Relaxed surfaces of GaTi3N2 (P63/mmc)

Miller indices refer to the conventional cell with roughly a = 3.0 Å, c = 18.2 Å. A slab's termination, or an adsorbate's site, needn't be the most stable one. Unless it was free, the lattice is the bulk crystal's, which may come from another functional.

A (20-21) slab (16 Ga, 32 N and 48 Ti atoms), relaxed in r2SCAN with the first 50 atoms held:
96
Lattice="2.9996 0 0 1.4998 36.3134 0 0 0 28.5804" pbc="T T F"
Ti 1.5 26.91 11.561
N 3 16.575 11.687
N 1.5 7.481 11.903
Ti 3 20.176 11.946
Ga 1.5 31.426 11.884
Ti 1.5 11.082 12.162
Ti 1.5 35.942 12.208
Ti 3 24.488 12.255
Ga 3 4.144 12.532
Ti 1.5 15.394 12.471
N 3 28.089 12.513
N 1.5 18.995 12.729
Ti 3 8.66 12.856
N 3 34.639 12.983
Ti 1.5 1.926 13.241
Ga 3 13.176 13.18
N 1.5 25.545 13.199
Ti 3 17.692 13.504
Ti 1.5 29.146 13.457
Ti 1.5 6.239 13.551
N 1.5 9.839 13.809
Ga 3 22.208 13.828
Ti 1.5 33.458 13.766
N 3 0.745 14.025
Ti 3 26.724 14.152
N 1.5 16.389 14.279
N 3 7.296 14.494
Ti 1.5 19.99 14.537
Ga 3 31.24 14.475
Ti 3 10.896 14.753
Ti 1.5 24.302 14.846
Ti 3 35.756 14.799
Ga 1.5 3.958 15.123
Ti 3 15.209 15.062
N 1.5 27.903 15.104
N 3 18.809 15.32
Ti 1.5 8.474 15.447
N 1.5 34.453 15.574
Ti 3 1.74 15.832
Ga 1.5 12.99 15.771
N 3 25.359 15.79
Ti 3 28.96 16.048
Ti 3 6.053 16.142
Ti 1.5 17.506 16.095
N 3 9.653 16.4
Ga 1.5 22.022 16.419
Ti 3 33.272 16.358
N 1.5 0.559 16.616
Ti 1.5 26.538 16.743
N 3 16.204 16.87
Ga 3 4.516 7.6
Ti 1.5 2.253 8.232
Ti 1.5 6.66 8.549
N 3 1.02 8.781
Ga 3 22.557 8.89
N 3 7.802 9.282
Ti 1.5 20.304 9.524
Ti 3 36.187 9.709
Ti 1.5 24.704 9.829
Ga 1.5 4.331 9.998
N 3 19.07 10.079
N 1.5 34.786 10.347
Ti 1.5 8.807 10.369
N 3 25.864 10.524
Ti 3 2.13 10.653
Ti 3 6.41 10.953
Ti 1.5 17.922 11.018
N 3 10.099 11.211
Ti 3 33.726 11.165
Ga 1.5 22.39 11.294
N 1.5 0.92 11.443
N 1.5 7.035 17.093
Ti 3 19.732 17.136
Ga 1.5 31.046 17.067
Ti 1.5 35.527 17.283
Ti 1.5 10.723 17.351
Ti 3 24.177 17.443
Ti 1.5 14.997 17.657
N 3 27.713 17.678
Ti 3 8.327 17.934
N 1.5 18.66 17.947
N 3 34.383 18.223
Ga 3 12.8 18.308
N 1.5 25.128 18.404
Ti 3 17.261 18.594
Ti 1.5 28.819 18.676
Ti 1.5 33.159 18.791
N 1.5 9.331 19.022
Ti 3 26.407 19.218
N 1.5 16.116 19.523
Ga 3 31.012 19.611
Ti 3 10.472 19.755
Ti 3 14.881 20.076
N 1.5 27.395 20.33
Ga 1.5 12.618 20.704
Ti 3 28.522 20.958

A (10-12) slab (10 Ga, 20 N and 30 Ti atoms), relaxed in r2SCAN:
60
Lattice="2.9996 0 0 0 18.8407 0 0 0 29.3221" pbc="T T F"
Ti 1.5 6.092 7.613
Ga 1.5 3.434 8.449
N 0 7.057 8.453
Ti 0 1.186 8.821
N 1.5 18.721 9.133
Ti 1.5 7.806 9.736
Ti 0 5.371 9.827
Ti 0 17.419 9.809
N 1.5 15.932 10.143
Ti 0 14.723 10.702
N 0 8.867 10.779
Ga 0 2.899 10.949
Ga 1.5 12.363 10.936
N 1.5 6.25 11.017
Ti 1.5 0.604 11.185
N 0 18.103 11.708
Ti 1.5 9.712 11.812
Ti 0 7.202 12.195
Ti 1.5 16.701 12.228
Ti 1.5 4.729 12.368
N 0 15.268 12.65
Ti 1.5 13.943 13.2
N 1.5 8.229 13.282
Ga 0 11.611 13.296
Ga 1.5 2.195 13.456
N 0 5.56 13.525
Ti 0 18.749 13.661
N 1.5 17.415 14.192
Ti 0 9.087 14.427
Ti 1.5 6.555 14.661
Ti 0 15.975 14.661
Ti 0 4.023 14.895
N 1.5 14.535 15.13
Ti 0 13.202 15.661
N 0 7.55 15.797
Ga 1.5 10.915 15.867
Ga 0 1.499 16.026
N 1.5 4.881 16.041
Ti 1.5 18.007 16.122
N 0 16.683 16.672
Ti 1.5 8.381 16.954
Ti 0 5.908 17.127
Ti 1.5 15.249 17.094
Ti 1.5 3.398 17.51
N 0 13.848 17.615
Ti 1.5 12.506 18.137
N 1.5 6.86 18.306
Ga 1.5 0.747 18.386
Ga 0 10.211 18.373
N 0 4.242 18.544
Ti 0 17.227 18.62
N 1.5 16.018 19.179
Ti 0 7.739 19.495
Ti 0 14.531 19.513
Ti 1.5 5.304 19.586
N 1.5 13.229 20.189
Ti 0 11.924 20.502
N 0 6.053 20.869
Ga 1.5 9.676 20.873
Ti 1.5 7.018 21.709
